Relaxed structures: R3m NiS(10-11) on C2/c CaGa4O7(100)

2 cells of NiS(10-11) on 1 of CaGa4O7(100), with [10-1-2] along [001]; the film is strained by −3.7% and −4.0% in the plane and +4.0% along its normal. The learned potential PET-MAD placed the film on the substrate, for up to three pairs of terminations. DFT then relaxed up to 6 Å on each side of the interface, with the rest of the substrate held and the rest of the film rigid, and the same atoms of each slab alone.

The interface (6 Ca, 24 Ga, 24 Ni, 42 O and 24 S atoms), relaxed in r2SCAN+rVV10:
120
Lattice="5.6186 0 0 0 9.1174 0 0 0 43.2" pbc="T T F"
O 4.899 3.827 6.655
O 2.088 5.289 6.653
Ga 3.261 4.104 7.321
Ga 0.452 5.013 7.323
Ga 0.716 8.23 7.349
Ga 3.526 0.882 7.351
O 5.291 0.603 7.47
O 2.583 2.342 7.527
O 5.388 6.773 7.524
O 2.481 8.51 7.471
Ca 0.81 2.077 8.988
Ca 3.62 7.039 8.992
O 0.503 4.293 9.085
O 3.313 4.824 9.084
O 2.044 0.62 10.368
O 4.609 2.228 10.36
O 1.799 6.889 10.36
O 4.853 8.497 10.37
Ga 4.151 3.985 10.461
Ga 1.341 5.133 10.462
Ga 3.769 0.753 10.996
Ga 0.96 8.365 10.996
O 2.455 3.979 11.411
O 5.265 5.138 11.411
O 3.735 0.579 12.869
O 0.925 8.538 12.869
Ga 2.346 3.775 13.277
Ga 5.156 5.342 13.277
Ga 2.084 0.574 13.776
Ga 4.893 8.544 13.776
O 1.491 2.276 13.865
O 4.074 3.959 13.863
O 1.265 5.158 13.863
O 4.3 6.841 13.865
O 5.341 0.341 15.305
Ca 5.341 2.686 15.305
Ca 2.531 6.432 15.305
O 2.531 8.776 15.305
O 3.572 2.276 16.745
O 0.989 3.959 16.747
O 3.798 5.158 16.747
O 0.763 6.841 16.745
Ga 2.979 0.574 16.834
Ga 0.17 8.544 16.834
Ga 2.717 3.775 17.332
Ga 5.526 5.342 17.332
O 1.329 0.579 17.741
O 4.138 8.538 17.741
O 2.578 4.018 19.175
O 5.422 5.209 19.194
Ga 1.226 0.825 19.603
Ga 4.023 8.346 19.61
O 0.31 2.327 20.047
Ga 0.939 4.013 20.087
Ga 3.753 5.167 20.055
O 3.114 6.853 20.116
O 2.934 0.59 20.206
O 0.087 8.645 20.312
O 4.156 4.176 21.521
Ca 4.292 1.881 21.579
O 1.322 4.915 21.637
Ca 1.379 7.197 21.599
O 2.222 2.216 22.519
O 4.968 6.774 22.733
Ga 1.741 3.884 23.108
Ga 4.591 4.986 23.107
O 2.608 8.438 23.251
O 5.406 0.625 23.547
Ga 1.691 0.863 23.617
O 5.617 3.531 23.788
Ga 4.357 8.122 23.811
O 2.954 4.968 24.037
Ni 5.256 2.016 25.038
S 0.56 6.236 25.262
S 2.844 1.821 25.41
Ni 2.699 6.216 25.505
Ni 4.828 7.597 26.2
S 5.583 0.445 26.575
S 0.008 3.258 26.762
Ni 4.965 5.261 26.767
S 2.855 7.764 26.993
Ni 2.025 0.596 27.125
Ni 2.065 2.978 27.199
S 2.924 4.888 27.23
S 0.233 6.467 28.431
S 3.169 1.747 28.512
Ni 5.318 1.799 28.463
Ni 2.455 6.384 28.746
Ni 4.575 5.21 29.666
Ni 1.789 0.624 29.762
Ni 1.826 2.983 29.76
Ni 4.557 7.561 29.79
S 5.333 0.369 30.203
S 5.355 3.267 30.187
S 2.568 4.89 30.376
S 2.521 7.846 30.362
S 2.414 1.805 31.532
S 5.223 6.364 31.532
Ni 4.561 1.804 31.864
Ni 1.751 6.363 31.864
Ni 0.907 0.606 32.762
Ni 0.908 3 32.766
Ni 3.717 5.165 32.762
Ni 3.717 7.559 32.766
S 4.476 0.335 33.503
S 4.476 3.274 33.504
S 1.666 4.894 33.503
S 1.667 7.832 33.504
S 1.482 1.802 34.646
S 4.292 6.361 34.646
Ni 3.617 1.802 35.064
Ni 0.808 6.361 35.064
Ni 0 0.455 35.532
Ni 5.617 3.149 35.535
Ni 2.809 5.014 35.532
Ni 2.808 7.708 35.535
S 3.794 0.169 36.572
S 3.794 3.438 36.571
S 0.985 4.728 36.572
S 0.985 7.997 36.571

The slab of C2/c CaGa4O7(100) alone (6 Ca, 24 Ga and 42 O atoms), relaxed in r2SCAN+rVV10:
72
Lattice="5.6186 0 0 0 9.1174 0 0 0 30.72" pbc="T T F"
O 4.899 3.827 6.729
O 2.088 5.289 6.727
Ga 3.526 0.882 7.426
Ga 3.261 4.104 7.395
Ga 0.452 5.013 7.397
Ga 0.716 8.23 7.423
O 5.291 0.603 7.544
O 2.481 8.51 7.545
O 2.583 2.342 7.602
O 5.388 6.773 7.598
Ca 0.81 2.077 9.062
Ca 3.62 7.039 9.066
O 0.503 4.293 9.159
O 3.313 4.824 9.158
O 2.044 0.62 10.442
O 4.609 2.228 10.434
O 1.799 6.889 10.434
O 4.853 8.497 10.444
Ga 4.151 3.985 10.536
Ga 1.341 5.133 10.536
Ga 3.769 0.753 11.07
Ga 0.96 8.365 11.07
O 2.455 3.979 11.485
O 5.265 5.138 11.485
O 3.735 0.579 12.943
O 0.925 8.538 12.943
Ga 2.346 3.775 13.351
Ga 5.156 5.342 13.351
Ga 2.084 0.574 13.85
Ga 4.893 8.544 13.85
O 1.491 2.276 13.939
O 4.074 3.959 13.937
O 1.265 5.158 13.937
O 4.3 6.841 13.939
O 5.341 0.341 15.379
Ca 5.341 2.686 15.379
Ca 2.531 6.432 15.379
O 2.531 8.776 15.379
O 3.572 2.276 16.819
O 0.989 3.959 16.821
O 3.798 5.158 16.821
O 0.763 6.841 16.819
Ga 2.979 0.574 16.908
Ga 0.17 8.544 16.908
Ga 2.717 3.775 17.406
Ga 5.526 5.342 17.406
O 1.329 0.579 17.815
O 4.138 8.538 17.815
O 2.566 3.972 19.247
O 5.376 5.147 19.248
Ga 1.273 0.757 19.679
Ga 4.082 8.36 19.679
Ga 0.875 3.988 20.195
Ga 3.684 5.128 20.195
O 2.994 0.609 20.323
O 0.432 2.228 20.322
O 3.241 6.889 20.323
O 0.185 8.508 20.323
O 4.512 4.286 21.576
O 1.703 4.83 21.577
Ca 4.22 2.076 21.674
Ca 1.407 7.039 21.671
O 2.445 2.344 23.122
O 5.254 6.767 23.122
O 5.333 0.599 23.201
O 2.523 8.511 23.2
Ga 1.481 0.893 23.254
Ga 1.765 4.106 23.332
Ga 4.574 5.006 23.333
Ga 4.29 8.218 23.253
O 0.13 3.823 24.006
O 2.94 5.284 24.01

The strained slab of R3m NiS(10-11) alone (24 Ni and 24 S atoms), relaxed in r2SCAN+rVV10:
48
Lattice="5.6186 0 0 0 9.1174 0 0 0 25.6" pbc="T T F"
S 3.022 1.8 7.044
S 0.976 6.352 7.282
Ni 2.995 6.336 7.94
Ni 4.656 1.795 8.338
Ni 5.358 5.207 8.655
Ni 5.354 7.498 8.654
Ni 2.573 0.598 8.806
Ni 2.577 2.993 8.813
S 0.46 0.322 8.87
S 0.463 3.266 8.87
S 3.371 4.864 9.399
S 3.356 7.834 9.37
S 3.263 1.789 10.512
S 0.421 6.357 10.491
Ni 5.489 1.792 10.656
Ni 2.58 6.356 10.873
Ni 4.624 5.164 11.686
Ni 4.629 7.541 11.697
Ni 1.873 0.616 11.754
Ni 1.872 2.971 11.75
S 5.436 0.312 12.312
S 5.434 3.276 12.307
S 2.637 4.839 12.476
S 2.639 7.867 12.475
S 2.426 1.795 13.547
S 5.235 6.353 13.547
Ni 4.572 1.793 13.88
Ni 1.763 6.352 13.88
Ni 0.919 0.596 14.777
Ni 0.92 2.989 14.781
Ni 3.728 5.154 14.777
Ni 3.729 7.548 14.781
S 4.487 0.325 15.518
S 4.488 3.263 15.518
S 1.678 4.883 15.518
S 1.679 7.822 15.518
S 1.494 1.792 16.661
S 4.303 6.351 16.661
Ni 3.628 1.792 17.079
Ni 0.819 6.351 17.079
Ni 0.011 0.444 17.547
Ni 0.01 3.139 17.55
Ni 2.821 5.003 17.547
Ni 2.819 7.697 17.55
S 3.806 0.158 18.587
S 3.806 3.428 18.586
S 0.996 4.717 18.587
S 0.997 7.986 18.586

The interface (6 Ca, 24 Ga, 24 Ni, 42 O and 24 S atoms), relaxed in r2SCAN+rVV10:
120
Lattice="5.6186 0 0 0 9.1174 0 0 0 44.8" pbc="T T F"
O 3.835 8.903 7.04
Ca 4.753 6.83 7.597
O 3.678 4.707 7.771
O 0.182 2.348 7.922
Ga 4.892 0.861 8.127
O 0.648 5.308 8.091
Ga 2.456 8.761 8.336
Ga 5.137 3.899 8.51
Ga 2.317 5.393 8.731
O 0.604 8.671 8.798
O 2.942 7.108 8.884
O 3.365 1.004 9.25
O 4.898 3.959 10.425
O 2.071 4.842 10.483
Ga 0.663 8.317 10.777
Ga 3.474 0.793 11.072
O 5.458 6.786 11.326
Ga 3.323 3.913 11.44
Ga 0.449 5.078 11.37
O 5.229 0.526 11.487
O 2.338 8.521 11.491
O 2.788 2.259 11.86
Ca 0.849 1.873 12.939
O 0.849 4.217 12.939
O 3.658 4.9 12.939
Ca 3.658 7.244 12.939
O 2.116 0.599 14.382
O 4.699 2.282 14.379
O 1.89 6.835 14.379
O 4.925 8.518 14.382
Ga 4.106 3.985 14.468
Ga 1.296 5.132 14.468
Ga 3.844 0.783 14.967
Ga 1.034 8.334 14.967
O 2.455 3.979 15.375
O 5.265 5.138 15.375
O 3.735 0.579 16.833
O 0.925 8.538 16.833
Ga 2.346 3.775 17.241
Ga 5.156 5.342 17.241
Ga 2.084 0.574 17.74
Ga 4.893 8.544 17.74
O 1.491 2.276 17.829
O 4.074 3.959 17.827
O 1.265 5.158 17.827
O 4.3 6.841 17.829
O 5.341 0.341 19.269
Ca 5.341 2.686 19.269
Ca 2.531 6.432 19.269
O 2.531 8.776 19.269
O 3.509 2.298 20.545
O 3.797 5.181 20.69
Ga 2.958 0.61 20.762
O 0.959 3.973 20.766
O 0.733 6.844 20.755
Ga 0.178 8.56 20.811
Ga 2.727 3.785 21.222
Ga 5.49 5.352 21.36
O 4.136 8.653 21.695
O 1.371 0.545 21.752
O 2.719 3.764 23.074
O 5.365 5.026 23.228
Ga 3.992 8.255 23.497
Ga 1.142 0.706 23.622
Ga 1.01 3.795 23.855
O 3.17 6.702 23.903
O 0.112 8.33 23.965
O 0.29 2.197 24.089
Ga 3.664 4.969 24.171
O 2.799 0.246 24.411
O 1.797 4.816 25.185
Ca 1.39 7.059 25.186
Ni 3.188 0.438 26.314
S 4.555 4.71 26.419
S 1.079 0.408 26.686
Ni 1.113 4.64 26.909
S 3.92 7.965 27.743
Ni 3.261 5.963 27.752
S 3.859 1.655 27.943
Ni 3.219 3.633 27.857
Ni 0.372 8.156 28.316
Ni 0.302 1.439 28.445
S 1.263 6.25 28.422
S 1.226 3.324 28.563
S 4.11 4.815 29.642
Ni 3.581 0.227 29.675
S 1.407 0.198 29.767
Ni 0.675 4.816 30.069
Ni 2.778 3.622 30.907
Ni 2.776 5.977 30.919
Ni 0.036 1.415 31.003
Ni 0.03 8.172 30.981
S 3.567 1.689 31.416
S 3.568 7.897 31.411
S 0.788 3.304 31.666
S 0.785 6.302 31.664
S 0.611 0.237 32.766
S 3.42 4.796 32.766
Ni 2.757 0.236 33.099
Ni 5.566 4.795 33.099
Ni 4.723 1.432 34
Ni 1.913 3.597 33.995
Ni 1.914 5.99 34
Ni 4.723 8.155 33.995
S 2.673 1.706 34.737
S 5.481 3.326 34.737
S 5.482 6.264 34.737
S 2.672 7.885 34.737
S 5.297 0.234 35.88
S 2.488 4.793 35.88
Ni 1.813 0.234 36.298
Ni 4.623 4.793 36.298
Ni 3.813 1.581 36.769
Ni 1.006 3.446 36.766
Ni 1.004 6.14 36.769
Ni 3.815 8.004 36.766
S 1.991 1.87 37.804
S 4.8 3.159 37.806
S 4.8 6.429 37.804
S 1.991 7.718 37.806

The slab of C2/c CaGa4O7(100) alone (6 Ca, 24 Ga and 42 O atoms), relaxed in r2SCAN+rVV10:
72
Lattice="5.6186 0 0 0 9.1174 0 0 0 32" pbc="T T F"
O 3.835 8.903 6.936
Ca 4.753 6.83 7.494
O 3.678 4.707 7.668
O 0.182 2.348 7.819
Ga 4.892 0.861 8.024
O 0.648 5.308 7.987
Ga 2.456 8.761 8.233
Ga 5.137 3.899 8.407
Ga 2.317 5.393 8.628
O 0.604 8.671 8.695
O 2.942 7.108 8.781
O 3.365 1.004 9.147
O 4.898 3.959 10.322
O 2.071 4.842 10.38
Ga 0.663 8.317 10.674
Ga 3.474 0.793 10.969
O 5.458 6.786 11.223
Ga 3.323 3.913 11.336
Ga 0.449 5.078 11.267
O 5.229 0.526 11.384
O 2.338 8.521 11.387
O 2.788 2.259 11.757
Ca 0.849 1.873 12.836
O 0.849 4.217 12.836
O 3.658 4.9 12.836
Ca 3.658 7.244 12.836
O 2.116 0.599 14.278
O 4.699 2.282 14.276
O 1.89 6.835 14.276
O 4.925 8.518 14.278
Ga 4.106 3.985 14.365
Ga 1.296 5.132 14.365
Ga 3.844 0.783 14.864
Ga 1.034 8.334 14.864
O 2.455 3.979 15.272
O 5.265 5.138 15.272
O 3.735 0.579 16.73
O 0.925 8.538 16.73
Ga 2.346 3.775 17.138
Ga 5.156 5.342 17.138
Ga 2.084 0.574 17.637
Ga 4.893 8.544 17.637
O 1.491 2.276 17.726
O 4.074 3.959 17.723
O 1.265 5.158 17.723
O 4.3 6.841 17.726
O 5.341 0.341 19.166
Ca 5.341 2.686 19.166
Ca 2.531 6.432 19.166
O 2.531 8.776 19.166
O 3.408 2.299 20.246
O 0.952 4.028 20.623
O 3.843 5.162 20.627
Ga 2.875 0.642 20.662
Ga 0.131 8.601 20.731
O 0.729 6.89 20.766
Ga 2.71 3.761 21.024
Ga 5.525 5.364 21.324
O 4.13 8.835 21.622
O 1.302 0.598 21.682
O 2.814 3.56 22.849
O 3.226 6.582 23.23
O 5.573 5.008 23.305
Ga 3.874 8.288 23.37
Ga 1.054 0.659 23.593
Ga 3.72 4.925 23.752
Ga 1.291 3.707 23.972
O 5.545 8.365 24.014
O 0.393 2.213 24.182
O 2.521 8.987 24.338
Ca 1.441 6.866 24.551
O 2.349 4.779 25.064

The interface (6 Ca, 24 Ga, 24 Ni, 42 O and 24 S atoms), relaxed in r2SCAN+rVV10:
120
Lattice="5.6186 0 0 0 9.1174 0 0 0 44.8" pbc="T T F"
O 0.359 2.425 7.278
O 3.305 3.755 7.507
O 3.194 6.719 7.512
O 0.503 5.357 7.58
Ga 5.423 0.906 7.814
Ga 5.05 3.954 7.79
Ga 2.259 5.162 7.823
Ga 2.644 8.156 8.268
O 0.818 8.608 8.335
O 3.706 0.561 8.353
O 4.979 3.868 9.804
O 2.172 5.159 9.814
Ga 3.534 0.886 10.213
Ga 0.611 8.246 10.188
O 2.492 8.408 10.386
Ga 3.33 4.003 10.635
Ga 0.511 5.066 10.608
O 5.244 0.56 10.785
O 2.678 2.291 10.875
O 5.484 6.773 10.852
Ca 0.849 1.873 12.214
O 0.849 4.217 12.214
O 3.658 4.9 12.214
Ca 3.658 7.244 12.214
O 2.116 0.599 13.657
O 4.699 2.282 13.654
Ga 4.106 3.985 13.743
Ga 1.296 5.132 13.743
O 1.89 6.835 13.654
O 4.925 8.518 13.657
Ga 3.844 0.783 14.242
Ga 1.034 8.334 14.242
O 2.455 3.979 14.65
O 5.265 5.138 14.65
O 3.735 0.579 16.108
O 0.925 8.538 16.108
Ga 2.346 3.775 16.517
Ga 5.156 5.342 16.517
Ga 2.084 0.574 17.015
Ga 4.893 8.544 17.015
O 1.491 2.276 17.104
O 4.074 3.959 17.102
O 1.265 5.158 17.102
O 4.3 6.841 17.104
O 5.341 0.341 18.544
Ca 5.341 2.686 18.544
Ca 2.531 6.432 18.544
O 2.531 8.776 18.544
O 0.744 6.837 19.942
O 3.573 2.289 20.013
O 0.981 3.955 19.969
O 3.771 5.153 19.992
Ga 3.007 0.58 20.057
Ga 0.183 8.539 20.06
Ga 5.512 5.338 20.53
Ga 2.691 3.779 20.599
O 1.351 0.574 20.951
O 4.163 8.56 20.989
O 5.397 5.165 22.377
O 2.527 3.979 22.466
Ga 1.273 0.743 22.801
Ga 4.098 8.327 22.852
Ga 3.737 5.117 23.343
O 0.242 8.425 23.346
O 2.991 0.586 23.417
Ga 0.788 3.966 23.393
O 0.427 2.184 23.495
O 3.217 6.85 23.457
O 4.694 4.199 24.627
Ca 4.145 1.997 24.772
O 1.793 4.88 24.76
Ca 1.462 7.253 24.812
S 4.339 8.769 26.237
S 1.52 4.484 26.377
Ni 4.958 4.519 26.529
Ni 2.373 8.942 27.077
Ni 0.032 0.942 27.559
Ni 2.794 3.186 27.577
Ni 0.055 7.719 27.65
Ni 2.834 5.544 27.703
S 4.857 2.856 27.964
S 4.873 5.839 28.183
S 1.938 1.41 28.384
S 2.004 7.364 28.377
S 2.202 4.315 29.496
S 5.021 8.95 29.466
Ni 5.616 4.339 29.716
Ni 2.864 8.934 29.797
Ni 0.844 1 30.668
Ni 3.63 5.535 30.701
Ni 0.845 7.729 30.672
Ni 3.618 3.17 30.751
S 2.844 1.303 31.438
S 0.038 2.869 31.355
S 0.047 5.845 31.353
S 2.86 7.42 31.409
S 3.06 4.366 32.538
S 0.251 8.925 32.538
Ni 0.914 4.365 32.87
Ni 3.723 8.924 32.87
Ni 1.757 1.002 33.772
Ni 4.567 3.167 33.767
Ni 4.567 5.561 33.772
Ni 1.758 7.726 33.767
S 3.808 1.276 34.509
S 0.999 2.896 34.508
S 0.998 5.835 34.509
S 3.808 7.455 34.508
S 3.992 4.363 35.652
S 1.183 8.922 35.652
Ni 1.858 4.363 36.07
Ni 4.667 8.922 36.07
Ni 2.667 1.152 36.54
Ni 5.475 3.016 36.538
Ni 5.476 5.71 36.54
Ni 2.666 7.575 36.538
S 4.49 1.44 37.576
S 1.681 2.73 37.578
S 1.68 5.999 37.576
S 4.49 7.289 37.578

The slab of C2/c CaGa4O7(100) alone (6 Ca, 24 Ga and 42 O atoms), relaxed in r2SCAN+rVV10:
72
Lattice="5.6186 0 0 0 9.1174 0 0 0 30.72" pbc="T T F"
O 0.359 2.425 6.681
O 3.305 3.755 6.909
O 3.194 6.719 6.914
O 0.503 5.357 6.982
Ga 5.423 0.906 7.216
Ga 5.05 3.954 7.192
Ga 2.259 5.162 7.225
Ga 2.644 8.156 7.67
O 0.818 8.608 7.737
O 3.706 0.561 7.755
O 4.979 3.868 9.206
O 2.172 5.159 9.216
Ga 3.534 0.886 9.615
Ga 0.611 8.246 9.59
O 2.492 8.408 9.788
Ga 3.33 4.003 10.037
Ga 0.511 5.066 10.01
O 5.244 0.56 10.187
O 2.678 2.291 10.277
O 5.484 6.773 10.254
Ca 0.849 1.873 11.617
O 0.849 4.217 11.617
O 3.658 4.9 11.617
Ca 3.658 7.244 11.617
O 2.116 0.599 13.059
O 4.699 2.282 13.057
Ga 4.106 3.985 13.146
Ga 1.296 5.132 13.146
O 1.89 6.835 13.057
O 4.925 8.518 13.059
Ga 3.844 0.783 13.644
Ga 1.034 8.334 13.644
O 2.455 3.979 14.052
O 5.265 5.138 14.052
O 3.735 0.579 15.51
O 0.925 8.538 15.51
Ga 2.346 3.775 15.919
Ga 5.156 5.342 15.919
Ga 2.084 0.574 16.417
Ga 4.893 8.544 16.417
O 1.491 2.276 16.506
O 4.074 3.959 16.504
O 1.265 5.158 16.504
O 4.3 6.841 16.506
O 5.341 0.341 17.946
Ca 5.341 2.686 17.946
Ca 2.531 6.432 17.946
O 2.531 8.776 17.946
O 3.521 2.265 19.305
O 0.713 6.853 19.309
O 1.007 3.954 19.41
O 3.817 5.164 19.408
Ga 2.911 0.592 19.463
Ga 0.102 8.527 19.464
Ga 2.744 3.773 19.988
Ga 5.553 5.345 19.989
O 1.286 0.493 20.428
O 4.096 8.626 20.428
O 2.82 3.747 21.833
O 0.002 5.37 21.835
Ga 1.041 0.72 22.259
Ga 3.851 8.399 22.259
O 0.176 2.223 22.784
O 2.987 6.894 22.782
O 2.749 0.604 22.936
Ga 0.698 3.959 22.921
Ga 3.513 5.16 22.914
O 5.559 8.514 22.935
Ca 3.664 2.519 23.621
Ca 0.86 6.601 23.619
O 4.812 4.49 24.044
O 2.005 4.628 24.04
